Relaxed point defects in BTe3W (P-3m1)

Each is one defect in a periodic cell, named by the atoms that it adds and removes. Nearby atoms may have rearranged, and its site needn't be the most stable one. Unless it was free, the lattice is the bulk crystal's, which may come from another functional.

Te in place of one B atom (B17Te55W18, charge -3), loosely relaxed in r2SCAN+rVV10:
90
Lattice="10.6628 0 0 5.3314 9.2342 0 0 0 21.726" pbc="T T T"
Te 5.322 9.195 0.337
B 8.935 3.032 0.847
B 12.394 3.039 0.855
B 5.344 3.093 0.905
B 7.093 6.231 0.864
B 10.667 6.162 0.857
B 14.237 6.237 0.891
B 8.827 9.215 0.87
B 12.516 9.214 0.889
Te 8.86 5.11 1.796
Te 12.468 5.106 1.817
Te 10.663 8.25 1.821
Te 3.535 2.046 1.87
Te 7.149 2.041 1.877
Te 5.338 5.181 1.884
Te 10.671 2.329 2.179
Te 7.39 8.063 2.227
Te 13.928 8.046 2.268
Te 1.771 1.02 5.57
Te 5.326 1.01 5.578
Te 8.874 1.016 5.575
Te 3.54 4.104 5.58
Te 7.113 4.105 5.562
Te 10.666 4.119 5.587
Te 5.323 7.174 5.571
Te 8.91 7.171 5.593
Te 12.403 7.16 5.569
W 3.537 2.035 7.359
W 7.101 2.051 7.359
W 10.649 2.059 7.357
W 5.334 5.125 7.358
W 8.892 5.128 7.379
W 12.424 5.151 7.389
W 7.112 8.185 7.356
W 10.677 8.185 7.392
W 14.17 8.172 7.356
Te 1.766 1.017 9.136
Te 5.327 1.027 9.149
Te 8.879 1.013 9.133
Te 3.554 4.098 9.146
Te 7.107 4.101 9.148
Te 5.323 7.18 9.137
Te 10.661 4.099 9.17
Te 8.883 7.18 9.17
Te 12.438 7.178 9.194
Te 3.56 2.054 12.561
Te 7.105 2.055 12.585
Te 10.672 2.056 12.618
Te 5.333 5.122 12.584
Te 8.887 5.129 12.599
Te 12.436 5.134 12.604
Te 7.118 8.215 12.622
Te 10.667 8.204 12.604
Te 14.232 8.219 12.629
W 5.324 1.046 14.366
W 1.828 1.062 14.389
W 8.868 1.074 14.394
W 3.564 4.082 14.366
W 7.101 4.095 14.377
W 10.659 4.115 14.396
W 5.36 7.147 14.392
W 8.898 7.175 14.394
W 12.447 7.189 14.391
Te 3.586 2.068 16.174
Te 7.082 2.062 16.165
Te 10.675 2.062 16.171
Te 5.328 5.101 16.165
Te 8.875 5.124 16.188
Te 12.452 5.129 16.175
Te 7.121 8.214 16.165
Te 10.668 8.218 16.173
Te 14.228 8.216 16.156
Te 1.921 1.115 19.514
Te 8.745 1.11 19.515
Te 5.332 7.031 19.514
B 10.665 0.012 19.927
Te 7.112 4.114 19.935
Te 10.662 4.106 19.872
Te 8.88 7.19 19.877
Te 12.445 7.188 19.887
Te 5.333 1.018 19.967
Te 3.548 4.118 19.957
B 3.477 -0.001 20.906
B 8.928 3.017 20.886
B 12.401 3.021 20.891
B 7.078 6.235 20.901
B 10.661 6.16 20.91
B 14.242 6.234 20.925
B 12.515 9.224 20.923
B 5.334 3.085 20.961

Te in place of one B atom (B17Te55W18, charge -2, atomic moments summing to 0.4 μB), loosely relaxed in r2SCAN+rVV10:
90
Lattice="10.6628 0 0 5.3314 9.2342 0 0 0 21.726" pbc="T T T"
Te 5.328 9.175 0.363
B 8.925 3.039 0.834
B 12.403 3.046 0.841
B 10.668 6.162 0.849
B 5.341 3.096 0.902
B 7.095 6.227 0.869
B 14.233 6.23 0.889
B 8.835 9.216 0.872
B 12.51 9.217 0.886
Te 8.866 5.11 1.797
Te 12.467 5.107 1.811
Te 10.666 8.247 1.819
Te 3.535 2.048 1.869
Te 7.147 2.045 1.873
Te 5.337 5.18 1.887
Te 10.669 2.324 2.144
Te 7.409 8.054 2.235
Te 13.927 8.047 2.259
Te 1.773 1.019 5.569
Te 5.325 1.011 5.579
Te 8.875 1.022 5.571
Te 3.537 4.103 5.578
Te 7.11 4.104 5.568
Te 10.654 4.114 5.598
Te 5.327 7.173 5.578
Te 8.906 7.163 5.595
Te 12.407 7.161 5.584
W 3.538 2.039 7.361
W 10.658 2.035 7.361
W 7.102 2.051 7.359
W 5.328 5.113 7.359
W 8.873 5.122 7.387
W 12.425 5.131 7.386
W 7.115 8.199 7.361
W 10.665 8.191 7.389
W 14.185 8.191 7.356
Te 1.771 1.017 9.148
Te 5.328 1.029 9.148
Te 8.877 1.019 9.141
Te 3.554 4.097 9.15
Te 5.326 7.177 9.137
Te 7.098 4.096 9.16
Te 10.656 4.087 9.161
Te 8.88 7.179 9.172
Te 12.441 7.178 9.174
Te 3.56 2.057 12.583
Te 7.111 2.056 12.585
Te 10.665 2.052 12.626
Te 5.342 5.137 12.589
Te 8.893 5.132 12.598
Te 12.439 5.133 12.603
Te 7.115 8.206 12.61
Te 10.663 8.2 12.608
Te 14.222 8.21 12.611
W 1.813 1.033 14.392
W 5.337 1.035 14.37
W 8.866 1.035 14.393
W 3.572 4.112 14.371
W 7.119 4.108 14.373
W 10.667 4.123 14.397
W 5.34 7.183 14.393
W 8.89 7.177 14.395
W 12.447 7.184 14.394
Te 3.585 2.068 16.161
Te 7.089 2.068 16.165
Te 10.668 2.055 16.163
Te 5.343 5.114 16.158
Te 8.881 5.125 16.185
Te 12.458 5.128 16.182
Te 7.121 8.206 16.178
Te 10.667 8.216 16.174
Te 14.221 8.21 16.172
Te 1.916 1.112 19.528
Te 8.743 1.115 19.522
Te 5.333 7.04 19.53
B 10.659 0.022 19.94
Te 3.55 4.126 19.95
Te 7.106 4.122 19.927
Te 10.662 4.108 19.855
Te 8.88 7.192 19.874
Te 12.444 7.192 19.883
Te 5.333 1.023 19.963
B 3.485 -0.001 20.907
B 8.922 3.029 20.874
B 12.405 3.031 20.878
B 7.082 6.235 20.905
B 10.662 6.159 20.902
B 14.238 6.233 20.923
B 12.508 9.226 20.92
B 5.332 3.089 20.958

One B vacancy (B37Te114W38, charge -1), relaxed in r2SCAN+rVV10:
189
Lattice="12.4399 9.2342 0 -1.7771 15.3904 0 3.5543 0 21.726" pbc="T T T"
B 8.93 9.252 0.696
B 8.92 21.578 0.701
B 3.568 6.168 0.848
B 7.124 6.166 0.797
B 1.81 9.225 0.848
B 5.374 9.242 0.817
B 7.123 12.308 0.82
B 8.893 15.421 0.828
B 7.122 18.504 0.822
B 10.663 18.487 0.824
B 0.006 6.161 0.868
B 0.027 12.336 0.884
B 3.564 12.314 0.873
B 10.696 12.325 0.876
B 5.351 15.387 0.86
B 3.546 18.464 0.881
B 1.751 3.114 0.983
B 1.798 15.349 0.989
Te 10.987 8.401 1.284
Te 7.2 8.217 1.803
Te 8.902 11.265 1.819
Te 7.14 14.367 1.849
Te 8.884 17.47 1.849
Te 7.156 20.6 1.804
Te 10.648 20.551 1.822
Te 1.807 5.186 1.92
Te 5.358 5.151 1.861
Te 0.004 8.228 1.863
Te 3.605 8.213 1.855
Te 1.785 11.262 1.873
Te 5.358 11.283 1.859
Te 3.615 14.364 1.931
Te 10.641 14.389 1.861
Te 1.781 17.447 1.946
Te 5.355 17.463 1.872
Te 12.427 11.389 2.015
Te 0.081 14.307 2.024
Te 1.776 1.025 5.517
Te 3.549 4.109 5.526
Te 1.777 7.19 5.531
Te 5.332 7.185 5.525
Te 8.892 7.188 5.522
Te 0.003 10.264 5.527
Te 3.556 10.26 5.531
Te 7.109 10.261 5.526
Te 10.664 10.258 5.516
Te 1.787 13.334 5.528
Te 5.334 13.336 5.532
Te 8.888 13.339 5.528
Te 12.439 13.352 5.525
Te 3.557 16.414 5.528
Te 7.11 16.414 5.53
Te 10.663 16.419 5.53
Te 5.333 19.496 5.523
Te 8.885 19.493 5.525
Te 10.659 22.575 5.515
W 3.554 2.055 7.312
W 1.777 5.137 7.323
W 5.334 5.133 7.316
W 3.558 8.211 7.322
W 7.113 8.21 7.315
W 10.667 8.212 7.319
W 1.781 11.289 7.324
W 5.336 11.287 7.323
W 8.89 11.285 7.315
W 12.44 11.295 7.308
W 0.003 14.362 7.308
W 3.558 14.364 7.324
W 7.11 14.365 7.322
W 10.665 14.369 7.324
W 5.335 17.446 7.318
W 8.886 17.445 7.321
W 12.441 17.448 7.323
W 7.11 20.527 7.313
W 10.663 20.526 7.314
Te 1.775 1.025 9.097
Te 3.555 4.102 9.106
Te 1.778 7.184 9.112
Te 5.334 7.181 9.106
Te 8.887 7.184 9.105
Te 3.556 10.26 9.112
Te 7.113 10.258 9.108
Te 10.668 10.264 9.103
Te 1.774 13.341 9.11
Te 5.332 13.337 9.112
Te 8.886 13.335 9.108
Te 12.441 13.337 9.11
Te 3.553 16.419 9.105
Te 7.108 16.417 9.11
Te 10.662 16.419 9.111
Te 5.333 19.497 9.105
Te 8.884 19.499 9.105
Te 12.437 19.499 9.109
Te 10.666 22.575 9.103
Te 3.555 2.053 12.619
Te 1.779 5.129 12.619
Te 5.333 5.13 12.622
Te 8.886 5.129 12.622
Te 3.555 8.209 12.619
Te 7.11 8.208 12.619
Te 10.663 8.208 12.622
Te 1.777 11.287 12.62
Te 5.333 11.288 12.618
Te 8.887 11.287 12.617
Te 12.443 11.286 12.622
Te 3.554 14.364 12.618
Te 7.108 14.367 12.618
Te 10.663 14.365 12.617
Te 5.332 17.443 12.617
Te 8.885 17.444 12.62
Te 12.439 17.442 12.618
Te 10.662 20.522 12.621
Te 12.44 23.6 12.623
W 3.554 4.101 14.411
W 7.107 4.099 14.412
W 1.778 7.179 14.408
W 5.331 7.181 14.41
W 8.883 7.179 14.411
W 3.555 10.259 14.41
W 7.107 10.26 14.408
W 10.661 10.259 14.41
W 14.22 10.262 14.413
W 1.779 13.338 14.412
W 5.33 13.339 14.409
W 8.884 13.338 14.407
W 12.439 13.338 14.41
W 3.554 16.415 14.407
W 7.105 16.416 14.41
W 10.66 16.414 14.408
W 8.884 19.492 14.413
W 12.439 19.491 14.41
W 10.662 22.571 14.413
Te 3.562 2.053 16.206
Te 5.332 5.131 16.202
Te 8.883 5.127 16.204
Te 3.556 8.209 16.202
Te 7.108 8.211 16.2
Te 10.66 8.208 16.201
Te 1.779 11.285 16.201
Te 5.334 11.29 16.202
Te 8.884 11.29 16.197
Te 12.44 11.288 16.199
Te 3.557 14.368 16.204
Te 7.108 14.365 16.2
Te 10.661 14.365 16.2
Te 14.218 14.364 16.202
Te 5.328 17.438 16.205
Te 8.884 17.44 16.203
Te 12.44 17.436 16.197
Te 10.665 20.518 16.202
Te 12.442 23.601 16.201
Te 8.859 7.164 19.842
Te 12.409 7.161 19.768
Te 10.592 10.279 19.779
Te 14.163 10.271 19.804
Te 1.765 13.279 19.808
Te 12.418 19.42 19.786
Te 7.06 4.042 19.916
Te 3.561 4.083 19.916
Te 5.321 7.165 19.868
Te 3.556 10.257 19.878
Te 7.087 10.263 19.875
Te 5.319 13.349 19.921
Te 8.862 13.345 19.873
Te 12.439 13.338 19.866
Te 7.03 16.403 19.922
Te 10.623 16.405 19.856
Te 14.222 16.4 19.861
Te 8.847 19.468 19.857
Te 3.377 16.309 20.222
B 10.649 6.148 20.846
B 12.363 9.254 20.752
B 12.419 21.472 20.756
B 3.552 6.148 20.917
B 7.094 6.136 20.898
B 5.333 9.218 20.899
B 8.875 9.232 20.867
B 3.549 12.308 20.93
B 7.102 12.314 20.922
B 10.649 12.314 20.87
B 14.21 12.311 20.922
B 8.858 15.388 20.911
B 12.424 15.402 20.88
B 7.083 18.456 20.93
B 10.645 18.461 20.871
B 14.209 18.46 20.873
B 5.282 3.061 21.036
B 5.293 15.355 21.042
B 13.883 24.433 20.997
